Relaxed structures from a DFT study of an O vacancy near the interface of SiO2 on Si3N4

They can include metastable forms and reference structures, such as a clean host or a free molecule. Learned potentials proposed many of the starting structures, and made any amorphous part.

A periodic cell (H22N162O149Si194), relaxed in HSE06:
527
Lattice="11.3 11.3 0 -11.3 11.3 0 0.0291 0.0511 25.4063" pbc="T T T"
O 6.295 10.138 0.126
O -5.003 10.152 0.144
Si -4.445 8.63 0.245
Si 6.86 8.618 0.236
O -2.255 5.862 0.328
Si -8.087 9.73 0.313
Si 3.208 9.707 0.285
O -0.814 10.59 0.333
O 10.491 10.586 0.318
N 1.785 6.474 0.354
N -0.597 7.873 0.448
O -2.303 17.214 0.356
N 1.788 17.777 0.353
N -0.585 19.171 0.44
Si -1.678 2.259 0.686
Si -1.671 13.559 0.702
O 4.994 5.913 0.784
N -7.114 8.366 0.818
N 4.187 8.359 0.812
O 5.007 17.216 0.772
O -0.231 2.958 0.94
N 1.668 9.263 0.868
N 1.673 20.571 0.882
Si 1.144 2.039 1.033
O -0.222 14.256 0.954
N -7.526 11.147 1.093
N 3.769 11.132 1.061
Si 1.15 13.335 1.063
Si -5.172 16.094 1.081
Si 6.144 16.094 1.056
N -3.014 3.097 1.286
Si 3.476 3.837 1.316
Si -5.795 10.914 1.291
Si 5.501 10.908 1.266
N -3.004 14.402 1.302
Si 3.482 15.142 1.324
Si -1.295 6.602 1.402
Si -1.297 17.918 1.41
N -5.033 12.339 1.63
N 6.262 12.334 1.608
O -8.751 13.847 1.652
O 2.555 13.854 1.675
N -6.215 14.812 1.719
N 5.094 14.815 1.705
N -4.681 7.964 1.828
N 6.621 7.964 1.825
N -2.038 12.18 1.836
N 9.26 12.177 1.816
Si -0.681 11.135 1.888
Si 10.62 11.135 1.873
N -0.095 5.509 2.008
Si 1.524 6.135 1.974
N -0.101 16.813 2.008
Si 1.52 17.439 1.974
Si -3.528 12.903 2.086
Si 7.768 12.896 2.068
N 0.676 0.892 2.193
N 0.677 12.189 2.214
N 2.717 4.964 2.337
N 2.717 16.271 2.339
N -4.185 5.282 2.412
Si -6.273 8.419 2.378
Si 5.028 8.419 2.371
N -4.194 16.586 2.43
Si 1.301 9.194 2.568
Si 1.299 20.498 2.577
Si -5.786 13.461 2.725
Si 5.515 13.458 2.708
Si -3.269 3.892 2.799
N -6.101 10.058 2.804
N 5.196 10.061 2.785
Si -3.27 15.199 2.811
Si -3.911 6.92 2.946
N -2.157 7.098 2.888
H -1.028 9.057 2.932
N -0.318 9.776 2.854
Si -7.549 11.024 2.887
Si 3.746 11.023 2.863
N -2.155 18.411 2.896
H -1.033 20.369 2.944
N -0.32 21.083 2.85
Si -3.91 18.226 2.951
N 1.474 7.546 3.08
N 1.469 18.849 3.082
N 7.07 13.843 3.405
N -4.231 13.853 3.418
Si -0.321 4.615 3.457
H 3.615 6.901 3.474
N -8.921 10.187 3.514
N 2.38 10.187 3.502
Si -0.324 15.921 3.461
H 3.615 18.193 3.473
N -6.998 12.57 3.633
N 4.299 12.57 3.614
N 0.876 3.422 3.736
N -1.812 3.844 3.735
N -6.903 7.489 3.691
N 4.402 7.492 3.688
N 0.873 14.726 3.74
N -1.813 15.15 3.745
Si 0.71 1.69 3.814
Si 2.38 4.237 3.846
Si 0.707 12.995 3.827
Si 2.378 15.54 3.845
H -1.567 1.869 4.095
H -1.568 13.185 4.107
N -0.831 1.272 4.439
N -0.836 12.581 4.446
Si -1.651 6.713 4.525
Si -1.65 18.02 4.532
N -0.143 5.996 4.642
N -4.481 7.371 4.573
N 6.821 7.383 4.576
N -0.144 17.299 4.645
N 2.41 5.663 4.731
Si 1.341 6.917 4.725
N 2.408 16.965 4.731
Si 1.34 18.219 4.727
N -9.343 12.44 4.897
N 1.96 12.439 4.897
N 3.429 3.523 4.993
N 3.428 14.823 4.989
N -2.867 5.55 5.108
Si -9.409 10.716 5.102
Si 1.892 10.715 5.092
Si -7.779 13.16 5.107
Si 3.524 13.159 5.095
N -2.869 16.859 5.111
Si -6.062 7.202 5.158
Si 5.24 7.207 5.158
H -3.886 13.763 5.206
H 7.416 13.753 5.201
Si -2.272 4.016 5.453
Si -2.276 15.326 5.462
N 0.325 10.411 5.668
N 0.326 21.71 5.679
N -2.043 7.777 5.835
Si -1.019 11.605 5.776
Si 10.286 11.609 5.781
N -2.04 19.082 5.844
Si -3.52 6.844 5.914
Si -3.519 18.153 5.919
Si 3.308 4.986 5.958
N 4.867 5.664 6.017
N -3.24 14.013 5.964
N 8.063 14.005 5.957
Si 3.304 16.286 5.958
N 4.863 16.962 6.017
N 1.861 7.69 6.213
N -8.232 10.142 6.243
N 3.069 10.138 6.234
N 1.859 18.994 6.214
N -2.381 10.679 6.273
N 8.924 10.683 6.28
H -0.457 4.999 6.361
H -5.753 10.668 6.433
H 5.553 10.665 6.42
H -0.466 16.314 6.375
N -1.127 4.297 6.649
N -6.237 8.271 6.551
N 5.063 8.273 6.553
N -7.13 12.833 6.689
N 4.179 12.83 6.673
N -1.137 15.612 6.662
Si -7.945 8.521 6.797
Si 3.355 8.52 6.796
Si -2.009 9.081 6.886
Si -2.006 20.384 6.895
Si -7.025 11.131 6.978
Si 4.279 11.127 6.964
N -0.566 0.852 7.32
N -0.571 12.146 7.314
N 2.289 5.162 7.374
N -4.3 6.552 7.39
Si 0.353 10.635 7.374
N 2.282 16.468 7.371
Si -5.508 16.571 7.429
Si 5.79 16.569 7.428
N -4.3 17.855 7.393
Si 0.353 21.938 7.385
Si 7.47 13.787 7.549
Si -3.833 13.787 7.554
N 6.064 14.841 7.645
Si 1.838 6.786 7.742
N -3.607 9.157 7.734
N 7.694 9.162 7.74
Si -3.32 10.892 7.748
N -5.238 14.841 7.654
Si 1.834 18.091 7.744
Si -4.973 8.132 7.847
Si 6.326 8.136 7.849
Si 7.983 10.896 7.752
N -0.541 9.278 7.942
N -4.505 12.167 7.92
N 6.796 12.168 7.914
N -0.542 20.583 7.956
N -9.671 11.506 8.15
N 1.63 11.507 8.135
Si -6.622 13.844 8.095
Si 4.677 13.843 8.078
Si -1.042 3.792 8.241
Si -1.047 15.093 8.248
N 0.592 3.156 8.273
N 3.171 7.687 8.325
N 0.586 14.455 8.268
N 3.17 18.991 8.326
Si 0.533 1.493 8.418
Si 0.53 12.791 8.406
N -2.371 2.715 8.505
N -2.372 14.011 8.508
Si 1.964 4.061 8.635
Si 1.958 15.361 8.627
N -7.088 10.846 8.705
N 4.214 10.844 8.692
N 4.91 5.543 8.849
N 4.907 16.842 8.847
N 0.592 6.947 8.937
N -8.028 14.387 8.895
N 3.267 14.385 8.872
N 0.59 18.252 8.944
N -2.424 11.156 9.188
N 8.876 11.17 9.194
Si -5.636 11.668 9.241
Si 5.663 11.67 9.23
Si 0.244 8.601 9.291
Si 0.244 19.905 9.305
Si 4.304 7.014 9.442
Si -8.708 10.971 9.44
Si 2.593 10.971 9.425
Si 4.304 18.316 9.439
N -5.675 8.145 9.462
N 5.622 8.148 9.463
N -1.072 4.858 9.583
Si -1.893 12.753 9.58
Si 9.411 12.765 9.587
N -1.074 16.157 9.593
H -6.018 16.283 9.606
H 5.279 16.283 9.605
N -6.203 13.156 9.716
N 5.094 13.158 9.7
N 1.694 9.548 9.857
N 1.695 20.848 9.871
N -0.21 1.272 9.98
N -0.212 12.564 9.964
H -1.922 4.839 10.125
H -1.923 16.139 10.135
N 1.717 4.83 10.167
Si 0.254 5.738 10.199
N 1.713 16.129 10.16
Si 0.252 17.04 10.203
N -4.83 10.646 10.302
N 6.469 10.655 10.297
Si -7.732 13.594 10.429
Si 3.565 13.597 10.407
Si -3.245 11.175 10.682
Si 8.053 11.191 10.684
N -8.891 12.294 10.675
N 2.408 12.296 10.659
Si -5.416 9.132 10.846
Si 5.878 9.141 10.84
N -0.39 8.68 10.881
N -0.389 19.983 10.897
N 3.873 6.486 11.035
H -2.493 7.036 11.027
N -2.858 12.872 10.977
N 8.449 12.887 10.987
N 3.868 17.792 11.03
H -2.493 18.338 11.037
Si 2.932 16.323 11.344
Si 0.654 0.87 11.384
Si 2.934 5.016 11.357
Si 0.652 12.16 11.363
Si 1.177 9.211 11.455
Si 1.178 20.517 11.47
N -7.641 14.763 11.737
N 3.674 14.777 11.703
N -0.126 6.249 11.833
Si -1.319 7.535 11.756
N -0.122 17.555 11.838
Si -1.322 18.838 11.77
O -4.23 8.74 11.92
O 7.065 8.753 11.914
N -6.807 9.16 11.918
N 4.484 9.165 11.91
N -2.582 10.758 12.237
N 8.716 10.772 12.238
Si -7.523 7.63 12.318
Si 3.769 7.634 12.314
N -10.353 10.683 12.279
N 0.951 10.678 12.263
N 2.042 8.013 12.389
N 2.051 19.322 12.405
Si -2.214 12.473 12.489
Si 9.094 12.486 12.5
N -0.499 1.623 12.617
N -0.509 12.897 12.588
O 2.237 5.418 12.781
O 2.242 16.723 12.772
Si 1.156 6.616 12.928
O 5.619 16.031 12.933
Si 1.163 17.921 12.93
Si -3.832 9.919 13.012
Si 7.45 9.943 12.998
N -5.186 11.044 13.046
N 6.097 11.063 13.028
O -5.721 16.023 12.967
Si 4.532 14.836 13.246
N -1.677 8.165 13.305
Si -6.663 10.224 13.32
Si 4.622 10.24 13.306
Si -6.797 14.82 13.298
N -1.694 19.459 13.32
H -1.12 8.99 13.496
O -8.018 11.093 13.518
O 3.275 11.123 13.498
H -1.115 20.263 13.536
O -5.909 13.522 13.625
O 5.404 13.538 13.591
O -3.261 12.949 13.662
O 8.042 12.951 13.672
N -6.625 7.042 13.753
N 4.649 7.053 13.757
Si -9.587 10.756 13.796
Si 1.714 10.755 13.779
Si -5.269 5.953 13.911
O -3.82 6.737 13.877
Si -5.302 17.259 13.925
O -3.856 18.05 13.888
Si -4.783 12.437 13.962
Si 6.513 12.448 13.952
Si 0.122 13.194 14.125
Si 0.125 1.923 14.166
O 1.173 14.409 14.194
O 1.147 3.158 14.323
O 0.836 6.886 14.506
Si -2.849 7.904 14.522
O 0.845 18.192 14.507
Si -2.898 19.237 14.516
N 7.569 9.441 14.645
O -10.325 11.915 14.602
O 0.951 11.887 14.604
O 3.597 15.051 14.599
O 3.58 3.728 14.666
N -3.689 9.411 14.666
O 1.52 9.433 14.652
O 1.491 20.746 14.688
N -6.416 9.532 14.9
N 4.849 9.549 14.89
O -1.048 2.154 15.233
Si -6.76 7.907 15.243
Si 4.51 7.924 15.244
O -1.047 13.456 15.187
O -5.067 5.157 15.319
O -5.103 16.468 15.335
Si 1.523 8.034 15.441
Si 2.241 14.622 15.407
Si 2.242 3.302 15.527
O -4.869 11.812 15.473
O 6.397 11.831 15.463
Si 1.538 19.332 15.45
Si -4.979 10.174 15.632
Si 6.285 10.193 15.622
O 3.039 7.643 15.83
O 3.061 18.945 15.811
O -2.101 7.635 15.93
O -2.201 19.06 15.959
O 2.42 13.214 16.239
O -5.652 7.381 16.332
O 5.621 7.404 16.333
O -8.855 13.149 16.276
O 1.535 15.701 16.444
O 1.574 4.315 16.673
Si -4.94 5.957 16.714
Si -4.976 17.279 16.721
Si -1.048 1.974 16.831
Si -1.056 13.306 16.788
O -0.8 17.109 16.83
O 0.794 8.282 16.851
O 0.835 19.524 16.883
O -0.702 5.777 17.136
O -5.11 9.95 17.244
O 6.149 9.965 17.232
O 8.755 12.831 17.168
O -2.542 12.873 17.169
Si -2.008 18.095 17.237
O 0.099 0.935 17.267
Si -1.966 6.769 17.292
O 0.09 12.287 17.265
O -3.485 17.408 17.343
O -3.451 6.088 17.351
O 1.968 10.611 17.437
Si -9.597 12.167 17.385
Si 1.696 12.23 17.356
Si 0.217 15.987 17.391
O -9.32 10.549 17.489
O -0.709 14.685 17.51
O -0.712 3.317 17.637
Si 0.275 4.595 17.702
O 5.499 16.407 17.74
O -5.834 16.436 17.755
Si 1.216 9.298 18.056
Si 1.224 20.534 18.102
O -6.616 14.092 18.362
O 4.704 14.087 18.394
Si -5.443 10.771 18.607
Si 5.829 10.762 18.611
Si -3.319 13.101 18.555
Si 7.978 13.065 18.552
O 7.297 14.534 18.615
O -4.026 14.557 18.603
O -1.69 7.582 18.678
O -0.194 9.728 18.734
O -6.899 11.46 18.734
O -4.448 12.005 18.7
O 6.829 11.992 18.706
O -9.029 12.833 18.75
O 2.275 12.884 18.722
Si -5.504 15.211 18.739
Si 5.825 15.202 18.747
O -1.644 18.808 18.658
O -0.202 20.982 18.734
O 4.377 11.457 18.765
O 0.599 16.398 18.892
O 2.144 8.463 19.111
Si -7.458 12.932 19.12
Si 3.835 12.94 19.137
O 2.102 19.691 19.197
Si -1.323 20.138 19.545
Si -1.322 8.9 19.555
O 9.058 12.742 19.698
O -2.248 12.811 19.719
O 8.559 9.566 19.775
O -2.724 9.653 19.801
O 6.03 9.821 19.92
O -5.256 9.854 19.934
Si 0.661 4.842 20.135
O 3.822 6.572 20.145
O -5.582 15.919 20.182
O 5.759 15.933 20.178
O 3.846 17.868 20.215
Si 2.45 7.433 20.339
O 1.848 3.789 20.498
O 1.213 6.363 20.459
Si 0.744 16.272 20.493
Si 2.512 18.768 20.483
O -7.364 13.413 20.658
O 3.919 13.402 20.681
O 1.846 15.112 20.722
Si 7.36 9.822 20.849
Si -3.933 9.88 20.87
O 1.322 17.737 20.923
Si 4.798 5.624 21.05
O -0.667 4.457 21.081
O -0.693 8.773 21.055
Si 4.851 16.917 21.082
O -0.7 20.038 21.052
Si 8.955 12.263 21.238
Si -2.336 12.31 21.255
O -0.641 15.853 21.281
Si 3.079 3.257 21.413
O 7.652 11.301 21.494
O -3.649 11.361 21.515
Si 3.137 14.544 21.51
O 10.226 11.349 21.627
O -1.07 11.382 21.634
O 2.714 8.32 21.681
O 2.875 19.754 21.727
O 3.898 4.573 21.898
O -5.5 6.543 21.979
O 5.741 6.536 21.971
O -4.046 8.742 22.014
O 7.248 8.687 21.997
O -2.341 13.73 22.036
O 8.931 13.695 21.993
O 4.005 15.841 21.955
Si -0.469 21.244 22.141
Si -0.472 9.974 22.152
Si -1.286 3.564 22.338
O 1.11 10.252 22.385
O 1.108 21.554 22.37
Si -1.254 14.866 22.455
O -8.733 13.797 22.715
O 2.662 13.773 22.822
O -0.056 2.73 22.947
Si -4.5 7.432 22.874
Si 6.781 7.384 22.864
Si 2.138 9.136 22.944
Si -9.119 9.203 22.969
O -0.014 13.992 22.988
O -3.207 6.544 23.283
O -3.244 17.76 23.258
O -1.187 9.471 23.507
O -1.176 20.742 23.499
Si 1.359 2.98 23.637
O -1.993 4.382 23.551
O 1.429 4.649 23.737
Si 1.403 14.25 23.68
O -1.959 15.642 23.692
O 1.443 15.928 23.748
O 1.213 8.111 23.794
O 1.269 19.446 23.8
O 3.66 6.55 24.011
O 3.201 9.739 24.032
O 3.663 17.852 24.011
O -8.09 9.828 24.068
Si -2.957 5.377 24.39
N -5.206 7.803 24.389
N 6.102 7.775 24.388
Si -2.976 16.661 24.432
Si 2.522 5.511 24.58
Si 2.528 16.812 24.585
H -1.769 1.85 24.711
H -1.762 13.132 24.735
O 1.475 1.932 24.869
O 1.489 13.198 24.909
O -4.36 4.773 24.991
O -4.378 16.054 25.021
Si -6.602 7.168 25.134
Si 4.697 7.158 25.135
Si -1.355 9.271 25.097
Si -1.35 20.564 25.089
O 3.336 4.242 25.175
O 3.341 15.544 25.184
Si 1.052 7.983 25.391
O -2.871 8.882 25.362
O 8.433 8.879 25.353
Si 1.069 19.295 25.391
